Relaxed structures from a DFT study of atomic H adsorbed on Ru(0001) precovered with 13.8 H per nm²

They can include metastable forms and reference structures, such as a clean host or a free molecule. Learned potentials proposed many of the starting structures, and made any amorphous part.

A slab (H14Ru64), relaxed in rev-vdW-DF2 with the first 32 atoms held:
78
Lattice="10.8425 0 0 -5.4212 9.3898 0 0 0 22.5" pbc="T T F"
Ru 0 1.565 6
Ru 2.711 1.565 6
Ru 5.421 1.565 6
Ru 8.132 1.565 6
Ru -1.355 3.912 6
Ru 1.355 3.912 6
Ru 4.066 3.912 6
Ru 6.777 3.912 6
Ru -2.711 6.26 6
Ru 0 6.26 6
Ru 2.711 6.26 6
Ru 5.421 6.26 6
Ru -4.066 8.607 6
Ru -1.355 8.607 6
Ru 1.355 8.607 6
Ru 4.066 8.607 6
Ru 1.355 0.783 8.138
Ru 4.066 0.783 8.138
Ru 6.777 0.783 8.138
Ru 9.487 0.783 8.138
Ru 0 3.13 8.138
Ru 2.711 3.13 8.138
Ru 5.421 3.13 8.138
Ru 8.132 3.13 8.138
Ru -1.355 5.477 8.138
Ru 1.355 5.477 8.138
Ru 4.066 5.477 8.138
Ru 6.777 5.477 8.138
Ru -2.711 7.825 8.138
Ru 0 7.825 8.138
Ru 2.711 7.825 8.138
Ru 5.421 7.825 8.138
Ru 2.717 1.562 10.25
Ru 5.425 6.253 10.249
Ru -4.063 8.604 10.244
Ru 0.006 1.561 10.264
Ru 5.424 1.559 10.265
Ru 8.138 1.56 10.262
Ru -1.35 3.908 10.259
Ru 1.359 3.909 10.255
Ru 4.072 3.907 10.255
Ru 6.782 3.909 10.264
Ru -2.704 6.258 10.259
Ru 0.006 6.255 10.254
Ru 2.713 6.255 10.254
Ru -1.352 8.599 10.259
Ru 1.361 8.602 10.259
Ru 4.071 8.601 10.264
Ru 1.381 0.752 12.346
Ru 4.054 0.766 12.348
Ru 6.783 5.493 12.347
Ru -2.727 7.833 12.326
Ru 5.459 7.814 12.346
Ru 6.783 0.78 12.375
Ru 9.492 0.778 12.376
Ru 0 3.125 12.375
Ru 2.717 3.107 12.373
Ru 5.431 3.123 12.376
Ru 8.136 3.122 12.376
Ru -1.366 5.479 12.376
Ru 1.358 5.473 12.373
Ru 4.089 5.481 12.374
Ru -0.01 7.83 12.376
Ru 2.714 7.824 12.375
H -1.337 2.342 13.427
H 1.378 2.328 13.403
H 4.048 2.335 13.416
H 6.779 2.344 13.426
H -2.706 4.716 13.416
H 0.01 4.695 13.415
H 2.721 4.688 13.397
H 5.421 4.715 13.417
H 1.358 7.032 13.414
H 4.093 7.03 13.403
H -1.37 7.05 13.409
H -5.37 9.358 13.408
H -0.016 9.374 13.416
H 2.723 9.375 13.427

A slab (H14Ru64), relaxed in rev-vdW-DF2 with the first 32 atoms held:
78
Lattice="10.8425 0 0 -5.4212 9.3898 0 0 0 22.5" pbc="T T F"
Ru 0 1.565 6
Ru 2.711 1.565 6
Ru 5.421 1.565 6
Ru 8.132 1.565 6
Ru -1.355 3.912 6
Ru 1.355 3.912 6
Ru 4.066 3.912 6
Ru 6.777 3.912 6
Ru -2.711 6.26 6
Ru 0 6.26 6
Ru 2.711 6.26 6
Ru 5.421 6.26 6
Ru -4.066 8.607 6
Ru -1.355 8.607 6
Ru 1.355 8.607 6
Ru 4.066 8.607 6
Ru 1.355 0.783 8.138
Ru 4.066 0.783 8.138
Ru 6.777 0.783 8.138
Ru 9.487 0.783 8.138
Ru 0 3.13 8.138
Ru 2.711 3.13 8.138
Ru 5.421 3.13 8.138
Ru 8.132 3.13 8.138
Ru -1.355 5.477 8.138
Ru 1.355 5.477 8.138
Ru 4.066 5.477 8.138
Ru 6.777 5.477 8.138
Ru -2.711 7.825 8.138
Ru 0 7.825 8.138
Ru 2.711 7.825 8.138
Ru 5.421 7.825 8.138
Ru -4.063 8.604 10.249
Ru -1.35 8.603 10.249
Ru 1.358 8.605 10.249
Ru 4.071 8.603 10.249
Ru 0.005 1.563 10.253
Ru 2.714 1.559 10.27
Ru 5.426 1.563 10.253
Ru 8.135 1.559 10.27
Ru -1.354 3.912 10.257
Ru 1.361 3.911 10.257
Ru 4.067 3.912 10.257
Ru 6.782 3.911 10.257
Ru -2.705 6.255 10.253
Ru 0.005 6.26 10.262
Ru 2.716 6.255 10.253
Ru 5.427 6.26 10.262
Ru 1.336 0.772 12.349
Ru 4.093 0.769 12.348
Ru 6.758 0.772 12.349
Ru 9.515 0.769 12.348
Ru 0.002 7.846 12.348
Ru 5.423 7.846 12.348
Ru 0.005 3.11 12.372
Ru 2.712 3.125 12.375
Ru 5.426 3.111 12.372
Ru 8.133 3.125 12.375
Ru -1.351 5.476 12.374
Ru 1.359 5.473 12.375
Ru 4.071 5.475 12.375
Ru 6.78 5.472 12.375
Ru -2.704 7.837 12.371
Ru 2.716 7.838 12.371
H -1.339 2.328 13.413
H 1.346 2.33 13.422
H 4.085 2.327 13.413
H 6.767 2.331 13.421
H -2.704 4.698 13.421
H 0.008 4.696 13.411
H 2.717 4.7 13.421
H 5.428 4.698 13.412
H -4.059 7.06 13.401
H -1.354 7.066 13.41
H 1.363 7.06 13.401
H 4.067 7.065 13.409
H -2.706 9.37 13.405
H 2.716 9.37 13.406

A slab (H14Ru64), relaxed in rev-vdW-DF2 with the first 32 atoms held:
78
Lattice="10.8425 0 0 -5.4212 9.3898 0 0 0 22.5" pbc="T T F"
Ru 0 1.565 6
Ru 2.711 1.565 6
Ru 5.421 1.565 6
Ru 8.132 1.565 6
Ru -1.355 3.912 6
Ru 1.355 3.912 6
Ru 4.066 3.912 6
Ru 6.777 3.912 6
Ru -2.711 6.26 6
Ru 0 6.26 6
Ru 2.711 6.26 6
Ru 5.421 6.26 6
Ru -4.066 8.607 6
Ru -1.355 8.607 6
Ru 1.355 8.607 6
Ru 4.066 8.607 6
Ru 1.355 0.783 8.138
Ru 4.066 0.783 8.138
Ru 6.777 0.783 8.138
Ru 9.487 0.783 8.138
Ru 0 3.13 8.138
Ru 2.711 3.13 8.138
Ru 5.421 3.13 8.138
Ru 8.132 3.13 8.138
Ru -1.355 5.477 8.138
Ru 1.355 5.477 8.138
Ru 4.066 5.477 8.138
Ru 6.777 5.477 8.138
Ru -2.711 7.825 8.138
Ru 0 7.825 8.138
Ru 2.711 7.825 8.138
Ru 5.421 7.825 8.138
Ru 5.428 1.562 10.239
Ru 0.005 1.561 10.259
Ru 2.713 1.558 10.255
Ru 8.139 1.557 10.254
Ru -1.352 3.907 10.267
Ru 1.361 3.909 10.268
Ru 4.074 3.914 10.255
Ru 6.78 3.911 10.255
Ru -2.706 6.257 10.259
Ru 0.007 6.26 10.267
Ru 2.717 6.258 10.259
Ru 5.427 6.259 10.255
Ru -4.062 8.603 10.255
Ru -1.352 8.605 10.255
Ru 1.366 8.605 10.254
Ru 4.074 8.603 10.254
Ru 4.093 0.791 12.343
Ru 6.763 0.791 12.344
Ru 2.719 3.126 12.34
Ru 5.427 3.103 12.343
Ru 8.134 3.124 12.342
Ru 0.006 7.826 12.342
Ru 1.379 0.79 12.374
Ru 9.477 0.789 12.374
Ru 0.006 3.134 12.378
Ru -1.344 5.471 12.376
Ru 1.355 5.47 12.378
Ru 4.072 5.454 12.374
Ru 6.783 5.454 12.375
Ru -2.687 7.831 12.375
Ru 2.7 7.831 12.374
Ru 5.425 7.823 12.375
H 2.736 0.007 13.418
H 8.117 0.008 13.419
H 1.383 2.325 13.421
H 9.475 2.327 13.419
H 0.006 4.691 13.434
H 2.744 4.682 13.421
H 5.428 4.669 13.418
H 8.115 4.682 13.42
H -4.058 7.038 13.399
H 4.072 7.039 13.403
H -1.353 7.064 13.42
H 1.367 7.064 13.419
H -5.415 9.387 13.403
H 5.428 1.562 13.462

A slab (H14Ru64), relaxed in rev-vdW-DF2 with the first 32 atoms held:
78
Lattice="10.8425 0 0 -5.4212 9.3898 0 0 0 22.5" pbc="T T F"
Ru 0 1.565 6
Ru 2.711 1.565 6
Ru 5.421 1.565 6
Ru 8.132 1.565 6
Ru -1.355 3.912 6
Ru 1.355 3.912 6
Ru 4.066 3.912 6
Ru 6.777 3.912 6
Ru -2.711 6.26 6
Ru 0 6.26 6
Ru 2.711 6.26 6
Ru 5.421 6.26 6
Ru -4.066 8.607 6
Ru -1.355 8.607 6
Ru 1.355 8.607 6
Ru 4.066 8.607 6
Ru 1.355 0.783 8.138
Ru 4.066 0.783 8.138
Ru 6.777 0.783 8.138
Ru 9.487 0.783 8.138
Ru 0 3.13 8.138
Ru 2.711 3.13 8.138
Ru 5.421 3.13 8.138
Ru 8.132 3.13 8.138
Ru -1.355 5.477 8.138
Ru 1.355 5.477 8.138
Ru 4.066 5.477 8.138
Ru 6.777 5.477 8.138
Ru -2.711 7.825 8.138
Ru 0 7.825 8.138
Ru 2.711 7.825 8.138
Ru 5.421 7.825 8.138
Ru 0.006 1.558 10.244
Ru 2.719 1.561 10.249
Ru 8.135 1.561 10.249
Ru 5.426 1.561 10.254
Ru -1.348 3.909 10.259
Ru 1.359 3.907 10.259
Ru 4.07 3.907 10.264
Ru 6.781 3.909 10.265
Ru -2.706 6.258 10.258
Ru 0.006 6.258 10.254
Ru 2.716 6.257 10.259
Ru 5.425 6.259 10.262
Ru -4.057 8.607 10.264
Ru -1.349 8.603 10.255
Ru 1.361 8.602 10.255
Ru 4.072 8.607 10.264
Ru 1.35 0.81 12.346
Ru 9.505 0.809 12.345
Ru 0.005 3.102 12.324
Ru 2.699 3.118 12.347
Ru 8.155 3.121 12.346
Ru 4.055 0.786 12.374
Ru 6.798 0.786 12.372
Ru 5.429 3.133 12.375
Ru -1.351 5.452 12.375
Ru 1.362 5.454 12.376
Ru 4.073 5.473 12.376
Ru 6.777 5.472 12.375
Ru -2.706 7.819 12.375
Ru 0.006 7.822 12.374
Ru 2.718 7.819 12.377
Ru 5.427 7.822 12.376
H 0.005 0.048 13.411
H 2.713 0.015 13.408
H 8.142 0.015 13.407
H 4.056 2.327 13.414
H 6.802 2.326 13.413
H -2.683 4.676 13.419
H 0.005 4.666 13.41
H 2.695 4.675 13.419
H 5.428 4.684 13.429
H -4.051 7.048 13.423
H -1.341 7.038 13.411
H 1.357 7.038 13.411
H 4.069 7.048 13.423
H 0.006 9.389 13.402

A slab (H15Ru64), relaxed in rev-vdW-DF2 with the first 32 atoms held:
79
Lattice="10.8425 0 0 -5.4212 9.3898 0 0 0 20" pbc="T T F"
Ru 0 1.565 6
Ru 2.711 1.565 6
Ru 5.421 1.565 6
Ru 8.132 1.565 6
Ru -1.355 3.912 6
Ru 1.355 3.912 6
Ru 4.066 3.912 6
Ru 6.777 3.912 6
Ru -2.711 6.26 6
Ru 0 6.26 6
Ru 2.711 6.26 6
Ru 5.421 6.26 6
Ru -4.066 8.607 6
Ru -1.355 8.607 6
Ru 1.355 8.607 6
Ru 4.066 8.607 6
Ru 1.355 0.783 8.138
Ru 4.066 0.783 8.138
Ru 6.777 0.783 8.138
Ru 9.487 0.783 8.138
Ru 0 3.13 8.138
Ru 2.711 3.13 8.138
Ru 5.421 3.13 8.138
Ru 8.132 3.13 8.138
Ru -1.355 5.477 8.138
Ru 1.355 5.477 8.138
Ru 4.066 5.477 8.138
Ru 6.777 5.477 8.138
Ru -2.711 7.825 8.138
Ru 0 7.825 8.138
Ru 2.711 7.825 8.138
Ru 5.421 7.825 8.138
Ru 0.002 1.56 10.263
Ru 2.714 1.561 10.26
Ru 5.426 1.562 10.264
Ru 8.136 1.564 10.251
Ru -1.351 3.911 10.255
Ru 1.358 3.911 10.26
Ru 4.07 3.911 10.26
Ru 6.779 3.912 10.255
Ru -2.707 6.257 10.257
Ru 0.004 6.256 10.256
Ru 2.716 6.261 10.263
Ru 5.426 6.256 10.256
Ru -4.061 8.604 10.255
Ru -1.354 8.605 10.255
Ru 1.358 8.603 10.251
Ru 4.071 8.604 10.251
Ru 6.801 0.767 12.346
Ru 9.471 0.767 12.347
Ru 2.715 7.845 12.346
Ru 1.361 0.781 12.374
Ru 4.071 0.784 12.373
Ru 0.006 3.126 12.374
Ru 2.715 3.127 12.373
Ru 5.422 3.124 12.373
Ru 8.137 3.108 12.372
Ru -1.35 5.474 12.373
Ru 1.361 5.473 12.374
Ru 4.069 5.472 12.374
Ru 6.78 5.476 12.372
Ru -2.708 7.821 12.372
Ru 0.021 7.83 12.372
Ru 5.41 7.83 12.373
H 1.357 2.338 13.422
H 4.076 2.341 13.425
H 6.801 2.331 13.413
H 9.474 2.333 13.415
H -2.703 4.688 13.408
H 0.001 4.694 13.42
H 2.719 4.697 13.422
H 5.434 4.694 13.42
H -4.063 7.04 13.412
H -1.346 7.038 13.408
H 1.361 7.06 13.415
H 4.071 7.058 13.413
H -2.704 9.378 13.419
H 0.026 9.376 13.413
H 5.411 9.377 13.413

A slab (H15Ru64), relaxed in rev-vdW-DF2 with the first 32 atoms held:
79
Lattice="10.8425 0 0 -5.4212 9.3898 0 0 0 20" pbc="T T F"
Ru 0 1.565 6
Ru 2.711 1.565 6
Ru 5.421 1.565 6
Ru 8.132 1.565 6
Ru -1.355 3.912 6
Ru 1.355 3.912 6
Ru 4.066 3.912 6
Ru 6.777 3.912 6
Ru -2.711 6.26 6
Ru 0 6.26 6
Ru 2.711 6.26 6
Ru 5.421 6.26 6
Ru -4.066 8.607 6
Ru -1.355 8.607 6
Ru 1.355 8.607 6
Ru 4.066 8.607 6
Ru 1.355 0.783 8.138
Ru 4.066 0.783 8.138
Ru 6.777 0.783 8.138
Ru 9.487 0.783 8.138
Ru 0 3.13 8.138
Ru 2.711 3.13 8.138
Ru 5.421 3.13 8.138
Ru 8.132 3.13 8.138
Ru -1.355 5.477 8.138
Ru 1.355 5.477 8.138
Ru 4.066 5.477 8.138
Ru 6.777 5.477 8.138
Ru -2.711 7.825 8.138
Ru 0 7.825 8.138
Ru 2.711 7.825 8.138
Ru 5.421 7.825 8.138
Ru 5.425 1.563 10.243
Ru 8.136 1.563 10.243
Ru -1.351 3.911 10.246
Ru 1.359 3.908 10.249
Ru 4.07 3.91 10.247
Ru 6.78 3.91 10.243
Ru 0.002 6.259 10.25
Ru 2.716 6.259 10.249
Ru -4.061 8.605 10.237
Ru 1.359 8.604 10.246
Ru 0.003 1.562 10.25
Ru 2.716 1.562 10.25
Ru -2.706 6.258 10.25
Ru 5.427 6.257 10.25
Ru -1.351 8.605 10.25
Ru 4.07 8.606 10.25
Ru 1.357 0.755 12.338
Ru -2.732 7.837 12.34
Ru 5.446 7.837 12.338
Ru 4.055 0.777 12.38
Ru 6.779 0.78 12.369
Ru 9.496 0.777 12.38
Ru -0.002 3.131 12.376
Ru 2.713 3.128 12.375
Ru 5.419 3.131 12.372
Ru 8.136 3.129 12.369
Ru -1.352 5.476 12.377
Ru 1.356 5.477 12.372
Ru 4.069 5.476 12.375
Ru 6.776 5.489 12.38
Ru 0.003 7.823 12.377
Ru 2.709 7.826 12.376
H 0.011 1.541 13.401
H 2.71 1.539 13.405
H 5.426 1.562 13.402
H 8.138 1.562 13.407
H -1.36 3.905 13.417
H 1.361 3.906 13.41
H 4.079 3.905 13.416
H 6.781 3.91 13.402
H -2.719 6.27 13.402
H 0.006 6.256 13.415
H 2.718 6.258 13.41
H 5.443 6.273 13.405
H -1.369 8.61 13.402
H 1.359 8.615 13.417
H 4.092 8.61 13.401

A slab (H15Ru64), relaxed in rev-vdW-DF2 with the first 32 atoms held:
79
Lattice="10.8425 0 0 -5.4212 9.3898 0 0 0 20" pbc="T T F"
Ru 0 1.565 6
Ru 2.711 1.565 6
Ru 5.421 1.565 6
Ru 8.132 1.565 6
Ru -1.355 3.912 6
Ru 1.355 3.912 6
Ru 4.066 3.912 6
Ru 6.777 3.912 6
Ru -2.711 6.26 6
Ru 0 6.26 6
Ru 2.711 6.26 6
Ru 5.421 6.26 6
Ru -4.066 8.607 6
Ru -1.355 8.607 6
Ru 1.355 8.607 6
Ru 4.066 8.607 6
Ru 1.355 0.783 8.138
Ru 4.066 0.783 8.138
Ru 6.777 0.783 8.138
Ru 9.487 0.783 8.138
Ru 0 3.13 8.138
Ru 2.711 3.13 8.138
Ru 5.421 3.13 8.138
Ru 8.132 3.13 8.138
Ru -1.355 5.477 8.138
Ru 1.355 5.477 8.138
Ru 4.066 5.477 8.138
Ru 6.777 5.477 8.138
Ru -2.711 7.825 8.138
Ru 0 7.825 8.138
Ru 2.711 7.825 8.138
Ru 5.421 7.825 8.138
Ru 5.426 1.557 10.235
Ru 4.073 3.908 10.248
Ru 6.78 3.907 10.248
Ru 0.006 6.266 10.242
Ru 0.004 1.559 10.261
Ru 2.712 1.564 10.257
Ru 8.14 1.562 10.256
Ru -1.35 3.906 10.266
Ru 1.36 3.908 10.266
Ru -2.712 6.254 10.264
Ru 2.722 6.255 10.265
Ru 5.426 6.255 10.26
Ru -4.063 8.604 10.256
Ru -1.356 8.605 10.255
Ru 1.369 8.604 10.255
Ru 4.074 8.604 10.254
Ru 4.08 0.771 12.335
Ru 6.773 0.767 12.335
Ru 0.005 7.829 12.335
Ru 1.377 0.789 12.374
Ru 9.477 0.789 12.376
Ru 0.007 3.124 12.376
Ru 2.718 3.13 12.368
Ru 5.43 3.089 12.399
Ru 8.138 3.132 12.367
Ru -1.327 5.487 12.365
Ru 1.334 5.489 12.367
Ru 4.077 5.469 12.37
Ru 6.778 5.468 12.371
Ru -2.69 7.828 12.374
Ru 2.703 7.827 12.374
Ru 5.425 7.807 12.376
H 5.429 1.552 13.443
H 1.382 2.325 13.431
H 9.475 2.327 13.431
H 0.006 4.691 13.43
H -2.607 4.763 13.399
H 2.623 4.761 13.391
H 4.093 7.035 13.421
H 6.766 7.037 13.417
H -1.35 7.058 13.418
H 1.365 7.061 13.419
H -5.416 9.387 13.396
H -2.689 9.385 13.423
H 2.699 9.388 13.425
H 4.246 3.769 13.474
H 6.602 3.771 13.482
